Relaxed structures: amorphous Fe58Co30B6Hf6

A learned potential made each cell by melting and quenching, and DFT then relaxed it at 0 K.

A cell of the glass, with its volume free (6 B, 30 Co, 58 Fe and 6 Hf atoms), relaxed in r2SCAN:
100
Lattice="10.5986 0 0 0 10.5986 0 0 0 10.5986" pbc="T T T"
Co 4.751 4.244 0.045
Fe 2.387 4.893 0.021
Fe 7.715 9.462 0.031
Fe 7.099 3.604 0.155
Fe 7.428 1.284 0.355
Fe 1.327 10.122 0.428
Co 6.388 5.847 0.587
Fe 5.536 10.348 0.726
Co 1.992 7.19 1.015
Co 5.806 8.006 0.965
Co 4.977 2.023 1.074
Fe 0.114 4.848 1.063
Fe 9.949 9.095 1.054
Co 3.573 8.878 1.257
Fe 8.214 7.508 1.449
Hf 0.905 2.047 1.659
Co 4.171 6.185 1.688
Co 3.138 0.732 1.842
Co 9.2 0.598 1.906
Co 3.314 3.701 1.97
Fe 8.423 5.193 2.056
Fe 8.716 2.91 2.297
Fe 5.808 4.096 2.256
Fe 10.534 7.023 2.412
Fe 7.153 9.703 2.452
B 5.057 0.26 2.613
Fe 6.716 1.63 2.622
Co 1.841 5.365 2.64
Fe 1.266 9.531 2.769
Fe 6.477 6.459 2.903
Fe 2.677 7.476 3.288
Fe 5.112 8.318 3.309
B 10.49 0.392 3.472
Fe 10.252 4.82 3.64
Fe 9.638 8.997 3.653
Fe 3.5 9.922 3.749
Co 1.748 3.296 3.845
Hf 4.316 2.279 3.905
Co 4.421 5.48 3.864
Fe 8.403 0.486 4.182
Fe 1.744 0.997 4.302
Fe 10.094 2.418 4.255
Fe 8.642 6.77 4.347
Co 5.794 0.103 4.481
Hf 7.409 4.368 4.467
Co 7.385 8.784 4.649
Fe 0.493 7.121 4.774
Co 6.932 2.051 5.028
Fe 6.055 6.81 5.23
Co 1.609 9.096 5.264
Hf 2.219 5.219 5.44
Co 10.304 0.191 5.52
Fe 3.56 7.43 5.493
Co 5.201 9.001 5.823
Fe 3.385 0.308 5.93
Co 3.098 2.974 6.041
Fe 4.925 4.746 6.112
Fe 8.835 2.33 6.337
Fe 0.911 2.052 6.399
Hf 9.943 4.927 6.396
Fe 9.616 8.7 6.393
Fe 7.544 0.082 6.482
Fe 5.261 1.944 6.608
Co 7.383 5.891 6.873
Fe 7.171 8.274 6.991
Co 6.787 3.572 7.109
Fe 1.03 7.359 7.365
Fe 1.419 10.216 7.366
Fe 3.31 8.701 7.507
Fe 5.105 6.941 7.587
Co 5.105 10.442 7.575
Fe 9.639 0.411 7.762
Fe 3.141 1.651 7.884
Co 2.923 6.018 7.906
Fe 1.864 3.702 8.099
Fe 9.21 6.982 8.111
Fe 10.227 2.84 8.322
Fe 4.244 4.003 8.321
Co 8.523 4.38 8.472
B 8.481 9.049 8.458
Fe 7.861 2.07 8.633
Co 7.001 10.52 8.797
Co 6.228 5.12 8.876
Fe 0.262 5.179 9.048
Fe 10.489 9.154 9.035
Fe 5.47 2.018 9.239
Fe 1.081 1.29 9.254
Fe 6.997 7.364 9.332
Co 5.226 8.821 9.363
B 1.859 6.537 9.493
Co 2.188 8.472 9.504
Hf 3.495 0.036 9.756
B 0.933 3.368 10.037
Fe 4.102 6.764 9.968
B 8.924 7.977 9.965
Co 9.582 0.653 10.124
Fe 2.987 2.605 10.249
Fe 8.649 5.756 10.302
Fe 0.092 7.135 10.378
Fe 9.454 3.037 10.588

A cell of the glass, with its volume free (6 B, 30 Co, 58 Fe and 6 Hf atoms), relaxed in r2SCAN:
100
Lattice="10.5895 0 0 0 10.5895 0 0 0 10.5895" pbc="T T T"
Co 4.113 1.494 0.142
Fe 4.888 6.238 0.088
Fe 8.977 9.539 0.151
Hf 6.873 1.003 0.339
Co 2.681 10.304 0.298
Co 3.397 3.994 0.52
Co 7.092 5.574 0.806
Co 4.257 8.339 0.828
B 10.389 8.053 0.897
Co 1.218 4.225 1.008
Fe 0.485 10.575 1.081
Fe 10.094 2.403 1.177
Fe 1.863 8.298 1.429
Co 9.325 4.614 1.572
Fe 8.591 7.194 1.57
Fe 7.324 3.226 1.805
Fe 5.039 10.322 1.845
Co 8.916 0.659 2.007
Co 2.162 1.996 1.96
Co 5.289 4.735 2.09
Fe 3.434 6.317 2.055
Fe 7.397 9.405 2.094
Fe 4.831 2.373 2.158
Fe 5.964 7.361 2.281
Hf 0.573 6.236 2.702
Co 9.916 8.949 2.681
Fe 2.833 10.455 2.704
Fe 2.931 4.165 3.006
Fe 6.829 1.1 3.124
Fe 0.548 3.331 3.15
Co 3.854 8.262 3.434
Hf 7.676 5.447 3.485
Co 8.841 2.616 3.596
Co 1.378 8.642 3.839
Co 8.069 7.946 3.91
Hf 0.299 0.507 4.045
Fe 6.179 3.372 4.041
Co 5.033 5.838 4.113
Fe 5.812 9.577 4.115
Co 8.441 10.335 4.263
Fe 4.771 1.205 4.382
Fe 2.397 2.077 4.434
Co 9.927 4.785 4.497
Fe 2.838 6.367 4.523
B 6.191 7.391 4.457
Co 4.078 3.605 5.039
Co 1.595 4.59 4.992
Fe 3.12 10.106 5.039
B 8.926 1.686 5.41
Fe 0.592 6.959 5.385
B 2.478 8.161 5.514
Fe 0.103 2.699 5.635
Fe 7.18 0.72 5.846
Fe 8.131 3.838 5.751
Fe 8.922 6.397 5.818
Fe 4.596 7.859 5.754
Fe 9.393 8.837 5.916
Fe 6.95 8.644 5.977
Co 6.01 2.59 6.194
Fe 6.639 6.039 6.198
Fe 4.456 5.419 6.436
Fe 1.658 0.889 6.545
Co 3.822 1.635 6.59
Fe 1.007 9.111 6.745
Fe 5.196 10.313 6.693
Fe 9.804 0.516 6.876
Fe 2.375 3.553 6.863
Fe 0.075 4.718 7.015
B 4.486 3.483 7.246
Co 3.266 9.199 7.277
Hf 2.361 6.591 7.476
Fe 8.499 2.462 7.665
Fe 10.316 7.01 7.807
Co 7.872 7.571 7.758
Fe 6.406 4.07 7.893
Fe 0.602 2.352 8.079
Fe 8.601 5.168 8.078
Fe 5.372 7.775 8.128
Co 9.714 9.215 8.343
Hf 7.422 10.115 8.287
Fe 5.617 1.712 8.495
Fe 3.176 0.53 8.611
Fe 4.155 5.006 8.769
Co 3.439 2.807 8.885
Fe 0.887 0.006 8.952
Fe 1.692 4.475 9.15
Co 6.665 5.975 9.157
Fe 3.063 8.433 9.419
Fe 9.474 1.22 9.645
Fe 10.104 3.821 9.638
Fe 4.991 9.972 9.581
Co 8.832 7.356 9.815
Co 0.77 8.353 9.758
Fe 7.849 3.434 9.983
Fe 1.549 2.091 10.299
B 8.761 5.34 10.285
Fe 5.576 3.611 10.465
Fe 0.114 6.114 10.478
Co 2.481 6.342 10.472
Fe 6.612 8.3 10.517

A cell of the glass, with its volume free (6 B, 30 Co, 58 Fe and 6 Hf atoms), relaxed in r2SCAN:
100
Lattice="10.5821 0 0 0 10.5821 0 0 0 10.5821" pbc="T T T"
B 6.625 5.946 0.066
Hf 10.126 8.165 0.276
Co 8.777 5.517 0.444
Fe 8.144 10.507 0.418
Fe 7.376 7.778 0.63
Co 0.056 3.874 0.68
Fe 3.956 0.894 0.763
Fe 1.746 2.041 0.827
Co 6.729 3.927 0.775
Co 3.739 9.062 1.021
Fe 4.242 3.619 1.258
Fe 10.511 0.194 1.437
Fe 6.14 1.558 1.387
Fe 0.789 5.982 1.393
Co 3.317 6.135 1.485
Fe 6.073 9.495 1.609
Co 5.564 5.749 1.827
Hf 8.608 2.468 2.047
Fe 1.628 8.191 2.055
Co 1.962 4.043 2.293
Fe 9.206 6.842 2.295
Fe 8.642 9.18 2.4
Fe 2.356 10.541 2.433
B 7.352 0.283 2.514
Fe 7.643 5.108 2.708
Fe 3.269 2.174 3.005
Fe 0.696 1.83 3.144
Co 5.84 3.446 3.11
Hf 4.577 7.811 3.144
Fe 4.797 0.339 3.198
Co 7.12 7.435 3.217
Fe 3.932 4.682 3.597
Hf 10.287 4.658 3.587
Fe 2.106 6.152 3.632
Co 0.447 9.804 3.639
Fe 9.096 0.522 3.746
Co 6.984 1.7 3.995
Fe 10.578 7.45 4.012
Co 6.755 9.672 4.127
Fe 2.362 8.411 4.416
Fe 5.939 5.534 4.635
Co 7.746 3.859 4.736
Fe 1.773 3.236 4.773
Co 8.535 6.273 4.784
Fe 8.84 9.025 4.939
Fe 2.778 0.156 5.015
Fe 9.565 2.528 5.067
Co 4.006 2.237 5.251
Co 4.647 9.141 5.415
Fe 5.684 0.64 5.552
Fe 0.371 0.736 5.55
Fe 3.935 6.832 5.605
Fe 6.536 7.589 5.716
Fe 0.591 8.92 5.892
Co 8.134 0.777 5.993
Co 5.728 3.511 5.997
Fe 3.398 4.557 6.043
Hf 1.108 6.339 6.229
Fe 9.589 4.621 6.448
Co 2.305 1.908 6.834
Fe 7.397 5.334 6.846
Fe 8.989 7.482 6.763
Fe 2.708 8.509 6.837
Co 6.835 9.58 7.003
Fe 1.146 3.884 7.127
Fe 9.566 9.909 7.145
Fe 7.919 2.867 7.233
Fe 4.081 10.564 7.3
Co 5.155 5.634 7.404
Co 10.243 1.78 7.634
Fe 5.833 1.615 7.707
Fe 4.926 8.079 7.672
Fe 1.488 10.427 7.734
B 5.833 3.724 8.039
Fe 3.647 3.488 8.14
Fe 3 6.356 8.297
Co 8.123 0.607 8.434
Fe 0.666 8.134 8.385
Co 9.564 4.002 8.739
Fe 6.738 7.041 8.691
Fe 9.062 6.443 8.835
Fe 8.341 8.808 8.952
Co 3.099 1.113 9.13
Fe 3.267 8.96 9.125
Co 1.388 3.033 9.196
Fe 7.233 4.592 9.171
Fe 0.69 5.64 9.263
B 1.078 1.1 9.43
Fe 10.172 10.305 9.384
Hf 5.77 10.153 9.587
Co 5.196 2.561 9.823
Fe 4.849 5.032 9.802
Fe 7.423 2.131 9.876
Fe 9.847 1.884 10.133
B 3.268 2.847 10.146
Co 2.195 7.317 10.382
Co 4.966 7.481 10.382
B 8.68 3.612 10.527
Co 2.434 4.688 10.487
Fe 1.717 9.976 10.542

A cell of the glass, with its volume free (6 B, 30 Co, 58 Fe and 6 Hf atoms), relaxed in r2SCAN:
100
Lattice="10.5817 0 0 0 10.5817 0 0 0 10.5817" pbc="T T T"
Co 3.275 1.393 0.159
Co 1.813 3.399 0.218
Co 4.484 3.433 0.196
Fe 1.029 0.893 0.547
Fe 4.871 7.32 0.466
Co 5.632 1.215 0.632
Co 8.625 8.242 0.584
Co 4.095 9.756 0.683
Co 9.499 10.417 0.754
Co 7.9 1.591 1.077
Co 2.989 5.195 1.442
Co 8.521 4.237 1.506
Fe 7.052 6.638 1.491
Hf 6.578 9.357 1.499
Fe 9.59 6.364 1.732
Co 2.04 9.265 1.66
Fe 6.238 3.466 1.785
Fe 1.415 6.969 1.793
Fe 10.072 2.276 1.886
B 2.727 0.49 1.983
Fe 0.618 4.487 2.1
Co 10.284 8.684 2.334
Fe 1.977 2.397 2.406
Fe 4.244 1.832 2.616
Co 5.366 5.522 2.614
Fe 3.73 7.365 2.591
Co 8.608 0.141 2.926
Fe 0.593 0.175 2.942
Fe 6.403 1.018 2.96
Fe 4.426 9.79 3.01
Co 7.973 2.724 3.245
Fe 8.164 8.064 3.188
Fe 3.746 4.239 3.56
Fe 7.621 5.43 3.605
Co 1.843 5.744 3.78
Fe 5.866 7.504 3.854
Fe 2 8.381 3.852
Fe 9.665 4.266 4.001
Fe 2.635 0.266 4.158
Fe 9.734 1.732 4.27
Fe 5.799 3.125 4.271
Hf 10.224 6.889 4.304
Fe 1.166 3.429 4.427
Fe 6.684 9.639 4.575
Fe 9.576 9.643 4.792
Co 4.949 0.737 4.929
Co 3.275 2.384 4.854
Co 3.809 6.588 4.973
B 7.83 3.664 5.07
Fe 4.053 8.948 5.3
Fe 7.357 1.419 5.36
B 2.633 4.763 5.359
Co 7.854 7.421 5.541
Fe 0.936 1.181 5.649
Hf 5.795 5.312 5.764
Fe 1.274 9.39 5.837
B 9.208 0.711 6.013
Co 8.699 5.242 6.016
Fe 1.829 7.129 6.052
Fe 0.627 5.102 6.25
Fe 4.94 2.502 6.615
Fe 2.142 3.107 6.676
Fe 5.901 8.003 6.744
Fe 8.025 9.612 6.681
Hf 9.799 2.855 6.942
Fe 9.958 7.442 6.882
Co 7.085 3.386 6.963
Fe 5.734 10.448 6.982
Hf 3.025 0.454 7.23
Fe 3.289 5.234 7.262
Co 10.392 0.127 7.461
Fe 3.363 8.239 7.585
Co 7.846 1.133 7.706
B 8.018 7.82 7.716
Fe 7.308 5.841 8.028
Fe 0.991 8.836 8.184
Fe 9.626 5.097 8.294
Fe 5.258 4.279 8.396
Fe 1.382 6.525 8.361
Fe 4.94 6.723 8.548
Fe 1.215 4.157 8.571
Fe 5.265 1.524 8.84
Co 1.184 1.721 8.846
Fe 3.307 2.915 8.755
Fe 9.057 9.419 8.939
Co 9.605 7.212 9.15
Fe 4.964 9.331 9.145
Fe 9.415 1.301 9.515
B 0.321 10.383 9.513
Hf 7.39 3.166 9.593
Fe 6.94 7.787 9.557
Co 2.39 10.026 9.635
Fe 7.128 0.047 9.66
Fe 3.239 5.329 9.735
Co 2.739 7.691 10.172
Fe 10.069 3.452 10.262
Co 8.395 5.677 10.304
Co 5.957 5.293 10.441
Fe 0.617 5.697 10.462
Fe 0.452 8.474 10.569
